Relaxed surfaces of GeAgInS4 (I-4)

Miller indices refer to the conventional cell with roughly a = 5.7 Å, c = 10.2 Å. A slab's termination, or an adsorbate's site, needn't be the most stable one. Unless it was free, the lattice is the bulk crystal's, which may come from another functional.

A (101) slab (3 Ag, 3 Ge, 3 In and 12 S atoms), relaxed in r2SCAN with the first 9 atoms held:
21
Lattice="5.6057 0 0 -2.8029 5.9387 0 0 0 28.5836" pbc="T T F"
S -1.645 3.831 11.499
Ag 0 1.97 12.142
S 4.161 0.015 12.961
S 1.645 2.467 14.047
Ge 2.803 0.647 14.613
S -1.358 4.861 15.003
In 0 2.955 15.849
S 3.961 1.185 16.442
Ag 2.803 5.263 17.084
S 3.755 2.578 7.748
Ag 0.029 3.927 8.021
S 1.738 5.155 9.116
Ge 2.873 3.235 9.596
S 1.431 1.58 10.124
In -0.005 5.589 10.844
S 1.338 3.281 17.94
S -1.018 5.838 18.899
Ge -0.002 3.932 19.594
In 5.283 0.278 20.028
S 4.188 2.406 20.293
S 1.302 4.519 21.284

A (100) slab (4 Ag, 4 Ge, 4 In and 16 S atoms), relaxed in r2SCAN:
28
Lattice="5.6057 0 0 0 10.4713 0 0 0 25.5248" pbc="T T F"
S 4.698 1.548 7.209
S 1.687 9.823 7.447
In 2.686 1.471 8.44
Ge 0.049 0.106 8.629
Ag 0.067 5.002 9.534
S 4.256 9.152 9.645
S 3.726 3.782 9.929
S 1.705 6.662 9.961
S 0.973 1.527 10.151
Ag 2.817 0.101 11.247
Ge 2.821 5.22 11.314
In 0.034 7.938 11.339
S 1.412 4.013 12.577
S 4.016 6.572 12.652
S 4.393 1.337 12.873
S 1.391 9.248 12.948
In 2.769 2.703 14.186
Ge 5.588 10.455 14.211
Ag 5.591 5.337 14.278
S 1.829 6.763 15.374
S 1.097 1.426 15.564
S 4.683 9.018 15.596
S 4.152 3.916 15.88
Ag 2.735 10.238 15.991
Ge 2.754 5.341 16.896
In 0.117 6.706 17.085
S 1.116 4.588 18.077
S 3.711 6.784 18.316

A (114) slab (5 Ag, 5 Ge, 5 In and 20 S atoms), relaxed in r2SCAN with the first 11 atoms held:
35
Lattice="7.9277 0 0 3.9638 9.5005 0 0 0 25.1868" pbc="T T F"
S 7.786 5.445 11.345
Ge 3.964 2.885 11.434
Ag 7.928 2.885 11.434
S 4.106 5.107 11.569
S 10.113 8.46 12.424
In 9.91 5.982 12.526
S 5.743 8.223 12.58
S 3.822 2.138 13.53
Ge 3.964 9.078 13.618
Ag 7.928 9.078 13.618
S 8.069 1.799 13.753
S 8.015 1.085 7.567
S 9.18 4.982 8.029
S 5.876 5.277 8.243
In 7.127 3.142 8.573
Ag 3.455 5.274 9.044
S 11.684 9.125 8.995
Ge 7.742 6.171 9.183
S 7.955 8.342 9.168
In 5.9 9.217 10.212
S 2.196 2.231 10.273
S 5.736 1.948 10.487
In 5.966 2.758 14.601
S 6.147 5.255 14.641
S 9.633 4.955 14.814
Ag 3.922 5.631 15.711
S 4.009 8.342 15.754
Ge 7.89 5.826 15.98
S 8.279 8.075 15.973
In 6.231 9.332 16.18
S 5.404 1.806 16.857
Ge 3.782 3.362 17.275
S 1.994 1.924 17.387
Ag 7.55 2.899 17.472
S 7.876 5.268 18.033

A (112) slab (4 Ag, 4 Ge, 4 In and 16 S atoms), relaxed in r2SCAN with the first 10 atoms held:
28
Lattice="6.5669 0 0 0 7.9277 0 0 0 27.0263" pbc="T T F"
Ge 1.782 0 11.28
In 5.065 1.982 11.28
Ag 1.782 3.964 11.28
S 1.774 0.142 13.506
S 4.975 5.743 13.521
S 4.804 2.185 13.747
S 1.529 3.822 13.829
Ag 5.956 0 14.441
Ge 5.956 3.964 14.441
In 2.672 5.946 14.441
S 6.046 4.009 7.055
S 2.673 2.865 7.459
S 3.169 6.182 7.452
Ge 4.196 4.272 8.151
Ag 3.24 0.66 8.291
In 1.22 5.004 8.38
S 0.796 1.775 10.354
S 4.293 4.201 10.421
S 0.593 6.135 10.567
S 3.917 7.813 10.658
S 2.535 1.823 16.003
S 5.976 3.987 16.716
Ag 3.458 3.975 16.947
S 2.322 6.232 16.889
S 5.465 7.82 17.208
Ge 3.279 0.312 17.45
In 0.499 1.8 17.462
S 2.166 1.017 19.243
